Relaxed point defects in AlInN2 (Pna21)

Each is one defect in a periodic cell, named by the atoms that it adds and removes. Nearby atoms may have rearranged, and its site needn't be the most stable one. Unless it was free, the lattice is the bulk crystal's, which may come from another functional.

One interstitial N atom (Al16In16N33, charge -3), loosely relaxed in r2SCAN:
65
Lattice="-5.7142 -6.6454 5.3596 5.7142 -6.6454 5.3596 -5.7142 6.6454 5.3596" pbc="T T T"
N 0.581 -2.369 2.112
Al -0.502 -0.873 2.614
N -3.248 -2.622 4.47
N -0.332 -0.652 4.461
N -3.437 -5.613 4.824
N -0.589 -4.364 4.774
N -3.438 0.992 4.819
N 2.233 -5.59 4.975
Al -5.265 -5.842 5.304
In -5.181 -2.522 5.3
Al -5.273 0.849 5.321
In -5.143 4.134 5.254
Al 0.424 -5.801 5.383
Al 3.302 -4.125 5.404
Al -2.381 2.481 5.361
Al -2.339 -3.959 5.518
In 0.431 -2.494 5.456
In -2.326 -0.828 5.453
N -1.469 -2.41 6.621
N -5.446 -6.027 7.167
N -5.426 0.736 7.196
N -2.516 2.681 7.229
N 0.31 -5.959 7.26
N 3.323 -4.008 7.284
N 3.405 -7.651 7.411
N -2.754 -4.295 7.36
N 0.548 -9.012 7.484
N -2.261 -7.671 7.521
N -5.049 -2.324 7.469
N -7.884 -0.964 7.545
N 0.855 -2.36 7.664
In -0.603 -4.081 7.944
Al -3.123 -2.469 7.909
Al -0.548 -1.012 7.901
N -2.464 -0.64 7.888
Al -3.313 -9.136 8.038
Al 2.377 -9.137 7.979
Al -0.452 -7.489 8.032
In 2.356 -5.826 7.974
In -6.093 -4.157 7.997
Al -6.069 -0.818 8.019
In -6.323 2.522 8.01
In -3.499 -6.014 8.097
In -3.528 1.043 8.138
N -3.224 -9.284 9.931
N -0.343 -7.334 9.911
N -3.164 -2.683 9.862
N -5.994 -0.691 9.91
N -0.297 -0.724 9.852
N -8.788 -2.609 9.985
N -0.61 -10.966 10.171
N -6.268 -4.312 10.19
N -0.591 -4.302 10.16
N -3.448 -5.73 10.257
In -2.334 -0.799 10.512
In -2.326 -7.505 10.744
Al -5.281 -5.851 10.7
Al -2.418 -4.185 10.67
In -5.142 -2.514 10.662
In -8.015 -0.735 10.709
N -2.583 -4.028 12.549
N -5.414 -6.044 12.562
In -6.246 -4.218 13.349
In -3.416 -5.863 13.382
Al -3.124 -9.14 13.47

One interstitial N atom (Al16In16N33, charge +2, atomic moments summing to 0.7 μB), loosely relaxed in r2SCAN:
65
Lattice="-5.7142 -6.6454 5.3596 5.7142 -6.6454 5.3596 -5.7142 6.6454 5.3596" pbc="T T T"
N 0.632 -2.382 2.162
N -2.246 -0.995 2.2
Al -0.374 -0.865 2.645
N -3.201 -2.683 4.535
N -0.296 -0.719 4.549
N -3.427 -5.686 4.833
N -0.581 -4.312 4.844
N -3.476 1.006 4.782
N 2.283 -5.702 4.85
In -2.368 -0.781 4.87
Al 3.338 -4.17 5.35
In -5.195 -2.526 5.346
In 0.557 -2.534 5.341
Al -5.291 0.818 5.335
Al -2.398 2.468 5.341
Al -5.235 -5.813 5.377
Al 0.42 -5.839 5.359
Al -2.407 -4.185 5.352
In -5.143 4.074 5.363
N -5.34 -5.988 7.243
N 0.322 -5.981 7.226
N -2.519 -4.05 7.233
N 3.242 -4.034 7.217
N -2.789 -0.878 7.211
N -5.423 0.683 7.228
N -2.481 2.649 7.224
N 0.591 -9.02 7.515
N -2.231 -7.639 7.512
N -5.16 -2.414 7.536
N 0.697 -2.423 7.521
N -7.95 -1.003 7.516
N -1.85 -1.346 7.803
In 2.303 -5.79 7.932
Al 2.397 -9.174 7.998
Al -3.254 -9.116 8.037
Al -0.42 -7.507 8.04
In -3.349 -5.886 8.031
In -6.238 -4.225 8.049
In -0.518 -4.167 8.028
Al -6.146 -0.868 8.044
In -6.283 2.531 8.031
Al -3.443 -2.735 8.11
In -3.577 1.119 8.1
Al -0.033 -0.871 8.157
N -3.167 -9.315 9.909
N -0.318 -7.357 9.921
N -8.87 -2.658 9.918
N -3.213 -2.663 9.937
N -6.036 -0.705 9.914
N -0.269 -0.72 9.972
N -0.568 -10.981 10.196
N -3.436 -5.699 10.199
N -6.295 -4.348 10.219
N -0.596 -4.314 10.194
In -2.317 -7.494 10.701
Al -5.25 -5.843 10.723
Al -2.415 -4.191 10.708
In -5.224 -2.524 10.717
In -2.304 -0.859 10.711
In -8.035 -0.838 10.698
N -5.319 -5.995 12.61
N -2.52 -4.018 12.577
Al -3.208 -9.177 13.398
In -3.294 -5.828 13.382
In -6.202 -4.186 13.389

One interstitial N atom (Al16In16N33, charge -2, atomic moments summing to 0.7 μB), loosely relaxed in r2SCAN:
65
Lattice="-5.7142 -6.6454 5.3596 5.7142 -6.6454 5.3596 -5.7142 6.6454 5.3596" pbc="T T T"
N 0.596 -2.38 2.113
Al -0.442 -0.858 2.575
N -3.25 -2.703 4.439
N -0.285 -0.66 4.419
N -3.435 -5.67 4.805
N -0.621 -4.304 4.846
N -3.445 0.976 4.803
N 2.208 -5.582 4.967
In -2.335 -0.843 5.147
Al -5.257 -5.845 5.317
In -5.177 -2.531 5.316
Al -5.28 0.828 5.326
In -5.143 4.095 5.282
Al 0.408 -5.793 5.389
Al -2.44 -4.13 5.39
Al 3.296 -4.133 5.385
Al -2.381 2.466 5.353
In 0.418 -2.45 5.457
N -1.62 -1.93 6.744
N -5.381 -5.982 7.183
N -5.433 0.729 7.208
N -2.51 2.68 7.221
N 0.307 -5.969 7.261
N -2.621 -4.193 7.276
N 3.308 -4.014 7.266
N 3.433 -7.654 7.434
N 0.561 -9.012 7.471
N -2.259 -7.659 7.525
N -5.046 -2.321 7.484
N -7.915 -0.994 7.531
N 0.772 -2.406 7.634
Al 2.386 -9.164 7.947
In 2.347 -5.822 7.926
Al -3.308 -9.132 8.045
Al -0.443 -7.502 8.031
In -6.123 -4.15 8.007
In -0.574 -4.102 7.968
Al -3.142 -2.438 7.958
Al -0.522 -0.93 7.989
Al -6.095 -0.827 8.021
In -6.3 2.531 8.039
In -3.421 -5.926 8.067
In -3.521 1.035 8.107
N -2.445 -0.656 8.266
N -3.239 -9.288 9.933
N -0.33 -7.356 9.912
N -3.188 -2.746 9.894
N -6.022 -0.678 9.909
N -0.236 -0.743 9.916
N -8.813 -2.647 9.953
N -0.604 -10.973 10.17
N -3.437 -5.739 10.235
N -6.277 -4.325 10.189
N -0.589 -4.327 10.161
In -2.332 -0.822 10.517
In -2.325 -7.518 10.72
Al -5.272 -5.852 10.692
Al -2.41 -4.214 10.692
In -5.156 -2.513 10.654
In -8.03 -0.801 10.709
N -5.401 -6.028 12.567
N -2.549 -4.054 12.563
Al -3.174 -9.165 13.442
In -3.402 -5.877 13.36
In -6.236 -4.201 13.35

One interstitial Al atom (Al17In16N32, charge +3), loosely relaxed in r2SCAN:
65
Lattice="-5.7142 -6.6454 5.3596 5.7142 -6.6454 5.3596 -5.7142 6.6454 5.3596" pbc="T T T"
N 0.575 -2.322 2.22
Al -0.51 -0.827 2.688
N -3.27 -2.533 4.527
N -3.322 3.859 4.481
N -0.355 -0.675 4.565
N 2.317 -5.665 4.783
N -3.489 0.954 4.814
N -0.659 -4.371 4.902
N -3.332 -5.689 4.955
Al 0.554 -5.817 5.248
Al -2.5 -3.993 5.206
Al 3.319 -4.15 5.311
In 0.521 -2.499 5.294
In -2.343 -0.789 5.349
Al -2.448 2.444 5.34
Al -5.258 -5.81 5.385
In -5.246 -2.48 5.357
Al -5.292 0.826 5.373
In -5.234 4.154 5.43
Al -1.64 -5.777 6.53
N -5.459 -5.953 7.248
N 0.163 -5.915 7.177
N -2.45 -4.164 7.209
N 3.137 -4.024 7.182
N -2.53 2.693 7.209
N -5.367 0.676 7.253
N -2.254 -7.424 7.377
N 0.572 -8.982 7.499
N 3.399 -7.6 7.478
N -5.107 -2.379 7.528
N 0.589 -2.297 7.453
N -2.255 -1.015 7.52
N -7.976 -0.993 7.613
Al -3.292 -9.075 8.004
Al 2.387 -9.097 8.007
In 2.304 -5.821 7.998
In -6.316 -4.127 8.014
Al -3.282 -2.527 8.024
Al -6.11 -0.846 8.037
Al -0.433 -0.815 8.039
In -3.346 0.829 7.969
In -6.232 2.481 8.015
Al -0.422 -7.528 8.082
In -3.641 -5.82 8.247
In -0.441 -3.975 8.189
N -3.167 -9.248 9.884
N -0.383 -7.317 9.93
N -3.177 -2.672 9.901
N -6.047 -0.687 9.941
N -0.289 -0.687 9.922
N -0.562 -10.947 10.199
N -6.338 -4.3 10.191
N -3.485 -5.67 10.327
N -0.611 -4.299 10.274
In -8.113 -1.055 10.371
In -5.177 -2.533 10.691
In -2.31 -0.831 10.657
In -2.349 -7.468 10.774
Al -5.333 -5.805 10.774
Al -2.432 -4.154 10.773
N -5.396 -5.931 12.644
N -2.525 -3.992 12.652
Al -3.34 -9.169 13.329
In -3.395 -5.804 13.381
In -6.254 -4.123 13.39

One interstitial In atom (Al16In17N32, charge +3), loosely relaxed in r2SCAN:
65
Lattice="-5.7142 -6.6454 5.3596 5.7142 -6.6454 5.3596 -5.7142 6.6454 5.3596" pbc="T T T"
N 0.617 -2.378 2.226
N -2.3 -0.939 2.26
Al -0.394 -0.866 2.667
In -2.577 -0.515 4.504
N -3.154 -2.631 4.606
N -0.395 -0.799 4.637
N -3.615 1.204 4.654
N -3.493 -5.737 4.833
N 2.247 -5.639 4.874
N -0.625 -4.267 4.854
In 0.836 -2.649 5.155
Al 0.387 -5.828 5.326
Al -2.491 -4.309 5.305
Al 3.393 -4.167 5.317
Al -2.453 2.535 5.32
Al -5.274 -5.83 5.431
In -5.203 -2.505 5.387
Al -5.332 0.856 5.365
In -5.192 4.099 5.404
In -1.508 -2.138 6.26
N 0.24 -5.975 7.194
N -2.525 -3.937 7.226
N 3.213 -3.904 7.168
N -5.377 0.668 7.238
N -2.519 2.617 7.199
N -5.374 -5.959 7.309
N -2.26 -7.603 7.498
N -5.158 -2.359 7.55
N 0.493 -2.361 7.464
N -7.998 -0.961 7.508
N 0.576 -9.011 7.553
In 2.229 -5.647 7.716
N -2.267 -1.01 7.832
Al 2.383 -9.188 8.005
Al -3.236 -9.135 7.972
Al -0.446 -7.503 8.044
Al -6.176 -0.843 8.038
In -3.388 0.829 7.998
In -6.25 2.469 8.003
In -3.381 -5.844 8.057
In -0.535 -4.24 8.147
In -6.261 -4.147 8.05
Al -3.42 -2.507 8.206
Al -0.4 -0.766 8.245
N -2.977 -9.278 9.83
N -0.292 -7.332 9.918
N -8.951 -2.601 9.892
N -6.072 -0.698 9.909
N -3.287 -2.674 10.044
N -0.338 -0.718 10.082
N -0.527 -10.975 10.209
N -3.499 -5.701 10.225
N -6.36 -4.362 10.207
N -0.673 -4.295 10.268
In -2.279 -7.431 10.71
In -5.292 -2.529 10.746
In -8.058 -0.84 10.695
In -2.383 -0.846 10.679
Al -5.324 -5.852 10.766
Al -2.491 -4.186 10.774
N -5.409 -5.989 12.648
N -2.535 -4.038 12.644
Al -3.317 -9.093 13.378
In -3.403 -5.849 13.375
In -6.25 -4.158 13.396

One interstitial In atom (Al16In17N32, charge +1), loosely relaxed in r2SCAN:
65
Lattice="-5.7142 -6.6454 5.3596 5.7142 -6.6454 5.3596 -5.7142 6.6454 5.3596" pbc="T T T"
N 0.618 -2.396 2.135
N -2.276 -0.969 2.196
Al -0.338 -0.824 2.528
N -3.317 -2.751 4.417
N -0.16 -0.641 4.364
In -2.385 -0.682 4.526
N -3.545 1.078 4.641
N -3.448 -5.693 4.835
N -0.617 -4.304 4.807
N 2.218 -5.635 4.919
In 0.603 -2.509 5.164
Al 0.38 -5.817 5.326
Al -2.465 -4.197 5.267
Al 3.313 -4.15 5.331
Al -5.287 0.812 5.328
Al -2.447 2.464 5.317
Al -5.24 -5.761 5.401
In -5.193 -2.509 5.358
In -5.149 4.058 5.354
In -1.66 -1.948 6.547
N 0.236 -5.986 7.197
N -5.34 -5.874 7.237
N 3.196 -3.926 7.191
N -5.364 0.658 7.211
N -2.535 2.602 7.204
N -2.548 -3.906 7.253
N 0.53 -9.001 7.498
N -2.286 -7.62 7.51
N -7.997 -0.971 7.508
N -5.161 -2.351 7.552
N 0.518 -2.328 7.57
In 2.25 -5.715 7.751
Al 2.35 -9.21 7.929
Al -3.276 -9.152 7.993
Al -0.47 -7.507 8.04
In -6.279 -4.147 8.047
Al -6.179 -0.833 8.027
In -6.235 2.474 7.993
In -3.39 -5.837 8.067
In -0.519 -4.229 8.101
In -3.404 0.832 8.05
Al -3.474 -2.533 8.321
N -2.289 -0.973 8.283
Al -0.333 -0.725 8.345
N -3.132 -9.292 9.865
N -0.338 -7.35 9.911
N -8.888 -2.636 9.903
N -6.086 -0.686 9.896
N -3.331 -2.744 10.126
N -0.597 -10.964 10.189
N -3.441 -5.703 10.23
N -6.347 -4.355 10.207
N -0.633 -4.325 10.229
N -0.232 -0.704 10.159
In -2.359 -0.854 10.613
In -2.321 -7.481 10.7
Al -5.276 -5.837 10.718
In -5.339 -2.517 10.738
In -8.075 -0.824 10.702
Al -2.444 -4.218 10.77
N -5.4 -5.988 12.633
N -2.504 -4.06 12.611
Al -3.309 -9.105 13.396
In -3.378 -5.834 13.381
In -6.258 -4.153 13.385

One interstitial In atom (Al16In17N32, charge +2, atomic moments summing to 0.8 μB), loosely relaxed in r2SCAN:
65
Lattice="-5.7142 -6.6454 5.3596 5.7142 -6.6454 5.3596 -5.7142 6.6454 5.3596" pbc="T T T"
N 0.617 -2.388 2.177
N -2.285 -0.956 2.232
Al -0.363 -0.843 2.591
N -3.25 -2.709 4.504
N -0.246 -0.703 4.487
In -2.467 -0.601 4.516
N -3.579 1.136 4.641
N -3.47 -5.716 4.838
N -0.62 -4.305 4.819
N 2.233 -5.641 4.898
In 0.693 -2.581 5.144
Al 0.383 -5.831 5.324
Al -2.471 -4.255 5.282
Al 3.346 -4.156 5.325
Al -5.307 0.83 5.342
Al -2.452 2.497 5.315
Al -5.257 -5.789 5.42
In -5.2 -2.508 5.372
In -5.168 4.077 5.378
In -1.595 -2.021 6.42
N 0.237 -5.984 7.194
N -2.529 -3.909 7.234
N 3.201 -3.915 7.181
N -5.371 0.659 7.22
N -2.527 2.61 7.199
N -5.353 -5.914 7.275
N 0.554 -9.008 7.528
N -2.273 -7.613 7.503
N 0.494 -2.339 7.518
N -7.999 -0.967 7.506
N -5.157 -2.356 7.552
In 2.24 -5.686 7.729
Al 2.368 -9.199 7.968
Al -3.257 -9.145 7.982
Al -0.458 -7.508 8.043
In -6.273 -4.145 8.049
Al -6.178 -0.841 8.031
In -3.399 0.834 8.022
In -6.245 2.467 7.992
In -3.379 -5.838 8.058
In -0.521 -4.238 8.126
N -2.274 -0.989 8.104
Al -3.448 -2.52 8.273
Al -0.358 -0.737 8.308
N -3.072 -9.288 9.85
N -0.323 -7.342 9.915
N -8.92 -2.619 9.894
N -6.079 -0.698 9.902
N -3.309 -2.708 10.092
N -0.281 -0.707 10.13
N -0.57 -10.968 10.201
N -3.464 -5.696 10.222
N -6.352 -4.353 10.208
N -0.651 -4.311 10.249
In -2.369 -0.848 10.627
In -2.307 -7.46 10.704
Al -5.29 -5.834 10.743
In -5.315 -2.523 10.748
In -8.066 -0.834 10.696
Al -2.464 -4.201 10.773
N -5.402 -5.985 12.641
N -2.523 -4.05 12.627
Al -3.319 -9.098 13.383
In -3.387 -5.841 13.382
In -6.256 -4.155 13.393

N in place of one Al atom (Al15In16N33, charge +2), loosely relaxed in r2SCAN:
64
Lattice="-5.7142 -6.6454 5.3596 5.7142 -6.6454 5.3596 -5.7142 6.6454 5.3596" pbc="T T T"
N -2.268 -0.986 2.143
N 0.614 -2.377 2.164
Al -0.448 -0.886 2.577
N -0.29 -0.669 4.46
N -3.198 -2.617 4.562
N 2.218 -5.69 4.834
N -3.816 -5.69 4.927
N -0.684 -4.33 4.859
N -3.445 0.958 4.866
N -5.297 -5.838 5.349
In 0.527 -2.516 5.323
In -2.285 -0.812 5.343
Al -2.401 2.467 5.348
Al 0.389 -5.824 5.378
Al 3.274 -4.257 5.403
Al -2.503 -4.112 5.406
In -5.163 -2.503 5.366
Al -5.28 0.827 5.368
In -5.164 4.141 5.365
N -5.379 -5.972 6.903
N -5.391 0.68 7.248
N -2.475 2.621 7.244
N 0.324 -5.964 7.262
N -2.551 -3.998 7.262
N 3.191 -4.03 7.252
N 0.58 -9.007 7.537
N -2.282 -7.629 7.524
N -5.118 -2.332 7.534
N -8.005 -0.968 7.539
N 0.581 -2.318 7.552
N -2.223 -0.963 7.57
Al -3.268 -9.166 8.045
Al 2.412 -9.138 8.033
Al -0.449 -7.491 8.046
In -3.376 -5.831 7.973
In -6.228 -4.137 7.961
In -0.534 -4.139 8.022
Al -6.177 -0.827 8.048
Al -0.399 -0.763 8.018
In -3.396 0.826 8.006
In -6.257 2.48 8.03
In 2.316 -5.843 8.053
Al -3.288 -2.466 8.064
N -3.121 -9.351 9.935
N -0.347 -7.359 9.936
N -8.917 -2.662 9.919
N -3.174 -2.602 9.946
N -6.124 -0.683 9.938
N -0.199 -0.407 10.05
N -3.445 -5.661 10.144
N -6.295 -4.308 10.132
N -0.59 -4.276 10.208
N -0.428 -11.225 10.292
In -2.348 -7.469 10.704
Al -5.259 -5.799 10.657
Al -2.422 -4.152 10.717
In -5.209 -2.497 10.699
In -8.111 -0.859 10.723
In -2.342 -0.78 10.712
N -5.372 -5.947 12.534
N -2.545 -4.033 12.615
Al -3.298 -9.143 13.399
In -3.425 -5.834 13.373
In -6.199 -4.179 13.379

N in place of one Al atom (Al15In16N33, charge -2), loosely relaxed in r2SCAN:
64
Lattice="-5.7142 -6.6454 5.3596 5.7142 -6.6454 5.3596 -5.7142 6.6454 5.3596" pbc="T T T"
N -2.287 -1.003 2.248
N 0.595 -2.372 2.258
Al -0.448 -0.857 2.751
N -3.189 -2.708 4.572
N -0.374 -0.719 4.64
N -2.947 -5.74 4.753
N 2.27 -5.762 4.918
N -0.465 -4.262 4.879
N -3.469 0.948 4.853
In -5.187 -2.604 5.343
In -2.38 -0.858 5.334
Al 0.437 -5.85 5.385
Al -2.305 -4.193 5.358
Al 3.183 -4.197 5.393
In 0.552 -2.476 5.39
Al -5.277 0.8 5.387
Al -2.491 2.478 5.364
In -5.345 4.303 5.395
N -2.473 -4.003 7.234
N -2.59 2.602 7.247
N 0.311 -5.973 7.271
N 3.13 -4.013 7.267
N -5.369 0.652 7.271
N 0.61 -8.994 7.524
N -5.44 -5.977 7.467
N -5.106 -2.377 7.508
N -7.966 -1.023 7.516
N -2.258 -0.985 7.518
N -2.244 -7.68 7.553
N 0.57 -2.284 7.597
In -3.419 -5.843 7.88
Al -0.429 -0.714 7.92
In 2.322 -5.862 8.027
In -6.26 -4.169 8.014
Al -3.275 -2.515 8.036
Al -6.147 -0.872 8.047
In -6.238 2.475 8.049
Al -3.308 -9.155 8.075
Al 2.428 -9.173 8.051
Al -0.436 -7.501 8.068
In -0.515 -4.137 8.086
In -3.381 0.778 8.105
N -0.337 0.137 9.595
N -0.306 -7.388 9.95
N -3.173 -2.68 9.906
N -5.977 -0.744 9.92
N -3.18 -9.291 9.956
N -9.01 -2.657 9.961
N 0.129 -12.074 10.11
N -0.77 -10.912 10.064
N -3.435 -5.688 10.138
N -0.584 -4.363 10.233
N -6.361 -4.271 10.227
Al -5.265 -5.796 10.616
In -2.327 -7.453 10.704
Al -2.409 -4.2 10.704
In -5.133 -2.523 10.687
In -7.998 -0.914 10.722
In -2.132 -0.899 10.743
N -5.316 -5.898 12.479
N -2.51 -4.02 12.584
In -6.264 -4.128 13.214
Al -3.319 -9.123 13.442
In -3.377 -5.835 13.459

N in place of one Al atom (Al15In16N33, charge +1, atomic moments summing to 0.7 μB), loosely relaxed in r2SCAN:
64
Lattice="-5.7142 -6.6454 5.3596 5.7142 -6.6454 5.3596 -5.7142 6.6454 5.3596" pbc="T T T"
N 0.588 -2.409 2.175
N -2.277 -0.989 2.153
Al -0.463 -0.93 2.618
N -0.339 -0.651 4.487
N -3.19 -2.638 4.562
N 2.239 -5.667 4.836
N -3.477 -5.764 4.898
N -0.641 -4.311 4.869
N -3.451 0.954 4.86
In -5.187 -2.476 5.335
Al -2.401 2.462 5.333
Al 0.411 -5.82 5.365
Al -2.472 -4.167 5.381
Al 3.206 -4.131 5.365
In 0.456 -2.477 5.364
In -2.319 -0.821 5.361
Al -5.284 0.829 5.366
In -5.15 4.083 5.386
N -5.318 -6.072 5.473
N -5.372 -6.123 6.91
N 0.321 -5.955 7.245
N 3.169 -4.036 7.248
N -5.375 0.666 7.245
N -2.511 2.639 7.213
N -2.541 -4.003 7.252
N 0.597 -8.98 7.491
N -2.273 -7.65 7.536
N -5.096 -2.354 7.523
N -7.981 -0.988 7.515
N 0.578 -2.31 7.588
N -2.21 -0.957 7.595
In -6.224 -4.163 7.892
Al 2.406 -9.15 8.029
Al -0.44 -7.483 8.039
In -3.36 -5.843 7.964
In -0.532 -4.141 8.032
Al -6.155 -0.85 8.036
In -3.378 0.84 8.012
In -6.261 2.452 8.048
Al -3.3 -9.16 8.054
In 2.31 -5.841 8.05
Al -3.273 -2.476 8.059
Al -0.384 -0.753 8.064
N -3.281 -9.265 9.94
N -0.35 -7.309 9.916
N -8.906 -2.67 9.914
N -3.145 -2.611 9.938
N -6.052 -0.697 9.918
N -0.754 -10.707 10.139
N -3.461 -5.657 10.142
N -6.296 -4.314 10.101
N -0.153 -0.495 10.136
N -0.593 -4.294 10.208
In -2.349 -7.469 10.689
Al -5.271 -5.795 10.679
Al -2.419 -4.163 10.718
In -5.184 -2.522 10.671
In -8.036 -0.886 10.717
In -2.362 -0.781 10.729
N -5.367 -5.926 12.576
N -2.536 -4.035 12.607
Al -3.29 -9.138 13.402
In -3.394 -5.842 13.42
In -6.23 -4.126 13.39

N in place of one Al atom (Al15In16N33, charge -1, atomic moments summing to 0.7 μB), loosely relaxed in r2SCAN:
64
Lattice="-5.7142 -6.6454 5.3596 5.7142 -6.6454 5.3596 -5.7142 6.6454 5.3596" pbc="T T T"
N 0.589 -2.317 2.175
N -2.277 -0.997 2.205
Al -0.45 -0.834 2.768
N -3.197 -2.678 4.566
N -0.365 -0.737 4.656
N -3.045 -5.702 4.756
N -3.451 0.971 4.839
N 2.211 -5.695 4.864
N -0.488 -4.237 4.852
Al -2.322 -4.165 5.348
In -5.206 -2.675 5.318
In -2.378 -0.846 5.347
Al 0.404 -5.819 5.367
Al 3.219 -4.211 5.368
In 0.575 -2.483 5.405
Al -5.266 0.838 5.368
Al -2.454 2.489 5.363
In -5.19 4.327 5.351
N -2.473 -3.984 7.228
N 3.158 -4.005 7.24
N -5.388 0.687 7.244
N -2.574 2.627 7.237
N 0.32 -5.966 7.258
N 0.6 -9.003 7.53
N -2.241 -7.646 7.538
N -5.435 -5.948 7.543
N -5.111 -2.369 7.488
N -7.959 -1.005 7.492
N -2.281 -0.963 7.52
N 0.582 -2.296 7.609
In -3.416 -5.82 7.892
Al 2.42 -9.165 8.049
Al -3.297 -9.128 8.042
In 2.331 -5.832 8.028
In -6.253 -4.148 8.042
Al -3.282 -2.496 8.02
Al -6.143 -0.853 8.016
Al -0.454 -0.748 7.955
In -6.235 2.513 8.028
Al -0.431 -7.495 8.06
In -0.513 -4.134 8.054
In -3.404 0.816 8.053
N -0.464 -0.324 9.84
N -3.148 -9.3 9.922
N -0.29 -7.38 9.945
N -8.925 -2.631 9.931
N -3.149 -2.636 9.905
N -5.973 -0.724 9.897
N -0.716 -11.199 10.063
N -3.412 -5.663 10.156
N -0.548 -4.242 10.23
N 0.067 -12.396 10.335
N -6.328 -4.273 10.255
Al -5.251 -5.81 10.641
In -2.315 -7.449 10.685
Al -2.395 -4.165 10.709
In -5.151 -2.512 10.697
In -7.979 -0.849 10.708
In -2.381 -0.807 10.757
N -5.322 -5.941 12.534
N -2.51 -4 12.58
In -6.254 -4.166 13.244
Al -3.292 -9.113 13.413
In -3.355 -5.83 13.436

N in place of one In atom (Al16In15N33, charge +2), loosely relaxed in r2SCAN:
64
Lattice="-5.7142 -6.6454 5.3596 5.7142 -6.6454 5.3596 -5.7142 6.6454 5.3596" pbc="T T T"
N -2.251 -0.934 2.142
N 0.587 -2.365 2.172
Al -0.423 -0.837 2.683
N -3.239 -2.665 4.476
N -0.372 -0.767 4.569
N 2.283 -5.623 4.818
N -0.618 -4.392 4.833
N -3.389 -5.751 4.891
N -3.535 0.96 4.869
Al -5.254 -5.821 5.334
Al 3.35 -4.121 5.321
In -5.226 -2.543 5.302
In 0.521 -2.543 5.336
In -2.375 -0.835 5.334
Al -2.441 2.446 5.345
Al 0.526 -5.748 5.427
Al -2.44 -4.172 5.365
Al -5.353 0.818 5.35
In -5.193 4.119 5.363
N -5.4 -5.952 7.22
N 3.253 -4.005 7.21
N -2.567 2.652 7.228
N 0.364 -5.877 7.267
N -2.564 -3.959 7.289
N -5.405 0.638 7.268
N -2.256 -7.633 7.495
N -5.157 -2.407 7.453
N 0.604 -2.366 7.51
N -7.923 -0.987 7.608
N -2.295 -0.996 7.578
Al -0.47 -7.375 7.941
Al 2.513 -9.111 7.952
In -3.403 -5.832 7.984
Al -3.409 -2.445 8.019
Al -6.083 -0.93 8.023
Al -0.44 -0.875 8.032
In -3.39 0.835 8
In -6.245 2.481 8.015
Al -3.3 -9.128 8.054
In 2.368 -5.766 8.066
In -0.558 -4.1 8.055
In -6.23 -4.162 8.182
N -0.335 -7.367 9.827
N -3.186 -9.255 9.933
N -8.926 -2.681 9.901
N -0.332 -0.72 9.915
N -0.554 -10.96 10.026
N -3.49 -5.681 10.168
N -0.732 -4.265 10.234
N -3.715 -2.427 10.173
N -5.66 -1.025 10.158
N -6.389 -4.435 10.276
In -2.331 -7.453 10.715
Al -5.317 -5.863 10.697
In -8.003 -0.956 10.711
In -2.264 -0.665 10.737
Al -2.567 -4.186 10.79
N -4.804 -1.896 10.845
N -4.955 -2.075 12.18
N -5.332 -6.037 12.589
N -2.554 -4.043 12.63
In -6.265 -4.229 13.132
Al -3.28 -9.162 13.381
In -3.377 -5.867 13.438

N in place of one In atom (Al16In15N33, charge -2), loosely relaxed in r2SCAN:
64
Lattice="-5.7142 -6.6454 5.3596 5.7142 -6.6454 5.3596 -5.7142 6.6454 5.3596" pbc="T T T"
N 0.558 -2.35 2.189
N -2.272 -0.967 2.202
Al -0.454 -0.828 2.71
N -3.088 -2.65 4.594
N -0.348 -0.749 4.586
N -0.602 -4.43 4.82
N -3.491 -5.689 4.879
N 2.294 -5.54 4.865
N -3.571 0.983 4.854
In -5.222 -2.509 5.072
In 0.489 -2.571 5.339
In -2.363 -0.78 5.335
Al -2.474 2.474 5.349
Al 0.509 -5.859 5.382
Al -5.32 -5.794 5.356
Al -2.422 -4.212 5.368
Al 3.334 -4.09 5.369
Al -5.385 0.88 5.391
In -5.222 4.171 5.37
N -5.428 -5.955 7.245
N 0.331 -5.973 7.249
N -2.51 -4.032 7.247
N -2.587 2.64 7.234
N 3.207 -3.979 7.258
N -5.146 -2.395 7.285
N -5.412 0.696 7.275
N -2.294 -7.635 7.535
N 0.568 -2.36 7.525
N -2.307 -0.967 7.521
N -7.957 -0.975 7.574
Al -3.376 -2.499 7.882
N 0.557 -8.984 7.955
In -3.413 -5.853 7.983
In 2.331 -5.788 8.048
Al -6.071 -0.927 7.973
Al -0.477 -0.846 8.038
In -6.307 2.504 8.008
Al -3.315 -9.129 8.052
Al 2.381 -9.117 8.072
Al -0.479 -7.477 8.08
In -0.538 -4.163 8.058
In -6.21 -4.093 8.137
In -3.402 0.849 8.062
N -3.489 -2.638 9.77
N -5.244 -0.904 9.774
N -3.219 -9.25 9.939
N -8.98 -2.655 9.931
N -0.4 -0.694 9.925
N -0.449 -7.231 9.96
N -0.629 -10.982 10.121
N -3.525 -5.661 10.17
N -6.45 -4.449 10.208
N -0.735 -4.231 10.237
N -4.301 -1.631 10.418
In -2.404 -7.426 10.736
Al -5.338 -5.818 10.706
Al -2.614 -4.107 10.704
In -7.831 -0.912 10.657
In -2.355 -0.694 10.781
N -5.384 -6.004 12.597
N -2.601 -3.99 12.588
In -6.24 -4.112 13.207
Al -3.309 -9.131 13.42
In -3.408 -5.834 13.44
